Relaxed crystal structures

CaYbH4 (P21/m), relaxed in r2SCAN:
{"group": "P2_1/m", "cell": {"a": 5.804, "b": 3.508, "c": 6.695, "beta": 90.5}, "sites": [["Ca", "2e", 0.2411, 0.25, 0.1128], ["Yb", "2e", 0.7407, 0.25, 0.3885], ["H", "2e", 0.3598, 0.25, 0.4322], ["H", "2e", 0.8529, 0.25, 0.0754], ["H", "2e", 0.9789, 0.25, 0.6679], ["H", "2e", 0.4641, 0.25, 0.8131]]}

CaY2H6 (I4/mmm), relaxed in r2SCAN:
{"group": "I4/mmm", "cell": {"a": 3.698, "c": 15.93}, "sites": [["Ca", "2a", 0, 0, 0], ["Y", "4e", 0, 0, 0.3314], ["H", "4d", 0, 0.5, 0.25], ["H", "8g", 0, 0.5, 0.087]]}

CaGd2H6 (I4/mmm), relaxed in r2SCAN:
{"group": "I4/mmm", "cell": {"a": 3.751, "c": 16.034}, "sites": [["Ca", "2a", 0, 0, 0], ["Gd", "4e", 0, 0, 0.3323], ["H", "4d", 0, 0.5, 0.25], ["H", "8g", 0, 0.5, 0.0858]]}

CaLu2H6 (I4/mmm), relaxed in r2SCAN:
{"group": "I4/mmm", "cell": {"a": 3.587, "c": 15.551}, "sites": [["Ca", "2a", 0, 0, 0], ["Lu", "4e", 0, 0, 0.3302], ["H", "4d", 0, 0.5, 0.25], ["H", "8g", 0, 0.5, 0.091]]}

CaY3H6 (R-3m), relaxed in r2SCAN:
{"group": "R-3m", "cell": {"a": 3.701, "c": 73.449}, "sites": [["Ca", "6c", 0, 0, 0.3101], ["Y", "6c", 0, 0, 0.0647], ["Y", "6c", 0, 0, 0.4391], ["Y", "6c", 0, 0, 0.1872], ["H", "6c", 0, 0, 0.278], ["H", "6c", 0, 0, 0.4084], ["H", "6c", 0, 0, 0.0952], ["H", "6c", 0, 0, 0.2179], ["H", "6c", 0, 0, 0.4696], ["H", "6c", 0, 0, 0.1565]]}

SrCaH4 (P21/m), relaxed in r2SCAN:
{"group": "P2_1/m", "cell": {"a": 6.125, "b": 3.712, "c": 7.029, "beta": 91.33}, "sites": [["Ca", "2e", 0.2351, 0.25, 0.1043], ["Sr", "2e", 0.7416, 0.25, 0.3837], ["H", "2e", 0.347, 0.25, 0.4136], ["H", "2e", 0.8622, 0.25, 0.0604], ["H", "2e", 0.9748, 0.25, 0.6863], ["H", "2e", 0.4726, 0.25, 0.8329]]}
